Relaxed crystal structures

GeI2 (Fddd), relaxed in r2SCAN+rVV10:
{"group": "Fddd", "origin": 2, "cell": {"a": 8.492, "b": 11.956, "c": 25.294}, "sites": [["Ge", "8a", 0.125, 0.125, 0.125], ["Ge", "16g", 0.125, 0.125, 0.2906], ["I", "16f", 0.125, 0.3754, 0.125], ["I", "32h", 0.1247, 0.3745, 0.4589]]}

GeBr2 (Fdd2), relaxed in r2SCAN+rVV10:
{"group": "Fdd2", "cell": {"a": 11.228, "b": 24.747, "c": 7.925}, "sites": [["Ge", "8a", 0, 0, 0.02], ["Ge", "16b", -0.0026, 0.1666, -0.024], ["Br", "16b", -0.0053, 0.0754, 0.2434], ["Br", "16b", -0.0045, 0.0943, 0.74], ["Br", "16b", -0.0028, 0.2523, 0.2727]]}

Ge3I4Br2 (Fdd2), relaxed in r2SCAN+rVV10:
{"group": "Fdd2", "cell": {"a": 11.804, "b": 25.008, "c": 8.438}, "sites": [["Ge", "8a", 0, 0, 0.015], ["Ge", "16b", -0.0053, 0.1656, -0.0264], ["Br", "16b", 0.0036, 0.0781, 0.227], ["I", "16b", -0.0042, 0.0868, 0.7323], ["I", "16b", -0.0046, 0.2481, 0.2606]]}

Sn3I4Br2 (Fdd2), relaxed in r2SCAN+rVV10:
{"group": "Fdd2", "cell": {"a": 12.212, "b": 26.647, "c": 8.724}, "sites": [["Sn", "8a", 0, 0, 0.005], ["Sn", "16b", -0.0056, 0.1649, 0.0035], ["Br", "16b", -0.0006, 0.0837, 0.2388], ["I", "16b", 0.0033, 0.0831, 0.7434], ["I", "16b", -0.0099, 0.252, 0.2504]]}

Sn3I4Br2 (Fdd2), relaxed in r2SCAN:
{"group": "Fdd2", "cell": {"a": 12.745, "b": 27.366, "c": 8.915}, "sites": [["Sn", "8a", 0, 0, 0.005], ["Sn", "16b", -0.0142, 0.166, -0.0076], ["Br", "16b", 0.0003, 0.0742, 0.224], ["I", "16b", -0.0163, 0.0919, 0.7393], ["I", "16b", -0.0016, 0.2498, 0.2768]]}

Ag2HfI6 (Fdd2), relaxed in r2SCAN+rVV10:
{"group": "Fdd2", "cell": {"a": 12.244, "b": 25.784, "c": 8.247}, "sites": [["Hf", "8a", 0, 0, 0], ["Ag", "16b", 0.1405, 0.0736, 0.519], ["I", "16b", -0.0166, 0.0758, 0.2646], ["I", "16b", -0.0181, 0.0803, 0.7769], ["I", "16b", 0.2287, 0.0132, 0.0198]]}

SnGe2I6 (Fdd2), relaxed in r2SCAN+rVV10:
{"group": "Fdd2", "cell": {"a": 12.195, "b": 25.994, "c": 8.555}, "sites": [["Sn", "8a", 0, 0, 0.012], ["Ge", "16b", -0.0048, 0.1661, -0.005], ["I", "16b", 0.0045, 0.0855, 0.2651], ["I", "16b", -0.0026, 0.0908, 0.753], ["I", "16b", -0.009, 0.2495, 0.2748]]}

Sn2GeI6 (Fddd), relaxed in r2SCAN+rVV10:
{"group": "Fddd", "origin": 2, "cell": {"a": 8.816, "b": 12.273, "c": 26.412}, "sites": [["Sn", "16g", 0.125, 0.125, 0.2904], ["Ge", "8a", 0.125, 0.125, 0.125], ["I", "16f", 0.125, 0.3704, 0.125], ["I", "32h", 0.1229, 0.3668, 0.4544]]}

Sn2GeI6 (Fdd2), relaxed in r2SCAN+rVV10:
{"group": "Fdd2", "cell": {"a": 12.351, "b": 26.247, "c": 8.775}, "sites": [["Ge", "8a", 0, 0, 0.027], ["Sn", "16b", -0.0053, 0.1654, 0.5155], ["I", "16b", 0.0042, 0.0795, 0.2477], ["I", "16b", -0.0057, 0.0814, 0.7577], ["I", "16b", 0.0064, 0.2509, 0.2542]]}

Sn3I4Br2 (Fddd), relaxed in r2SCAN+rVV10:
{"group": "Fddd", "origin": 2, "cell": {"a": 8.654, "b": 12.458, "c": 26.048}, "sites": [["Sn", "8a", 0.125, 0.125, 0.125], ["Sn", "16g", 0.125, 0.125, 0.2955], ["I", "32h", 0.1147, 0.3699, 0.7893], ["Br", "16f", 0.125, 0.3645, 0.125]]}

Ge3I4Br2 (Fdd2), relaxed in r2SCAN+rVV10:
{"group": "Fdd2", "cell": {"a": 11.891, "b": 24.714, "c": 8.356}, "sites": [["Ge", "8a", 0, 0, 0.012], ["Ge", "16b", -0.0074, 0.1687, -0.0193], ["I", "16b", -0.0027, 0.0837, 0.2577], ["I", "16b", 0.0024, 0.086, 0.7474], ["Br", "16b", 0.0134, 0.2524, 0.2627]]}

ZnGe2I6 (Fdd2), relaxed in r2SCAN+rVV10:
{"group": "Fdd2", "cell": {"a": 8.452, "b": 25.457, "c": 12.149}, "sites": [["Zn", "8a", 0, 0, 0], ["Ge", "16b", 0.5229, 0.0877, 0.122], ["I", "16b", 0.2421, -0.0011, 0.1372], ["I", "16b", 0.2427, 0.164, 0.1347], ["I", "16b", 0.7571, 0.1655, 0.1383]]}

Ge3I4Br2 (P-3m1), relaxed in r2SCAN+rVV10:
{"group": "P-3m1", "cell": {"a": 4.155, "c": 20.178}, "sites": [["Ge", "1a", 0, 0, 0], ["Ge", "2d", "1/3", "2/3", 0.3251], ["I", "2d", "1/3", "2/3", 0.0881], ["I", "2d", "1/3", "2/3", 0.5861], ["Br", "2c", 0, 0, 0.2501]]}

Ge3I4Br2 (C2/m), relaxed in r2SCAN+rVV10:
{"group": "C2/m", "cell": {"a": 7.173, "b": 12.433, "c": 6.818, "beta": 88.8}, "sites": [["Ge", "2a", 0, 0, 0], ["Ge", "4g", 0, 0.3356, 0], ["Br", "4i", 0.3252, 0, 0.2277], ["I", "8j", 0.8301, 0.1676, 0.2612]]}
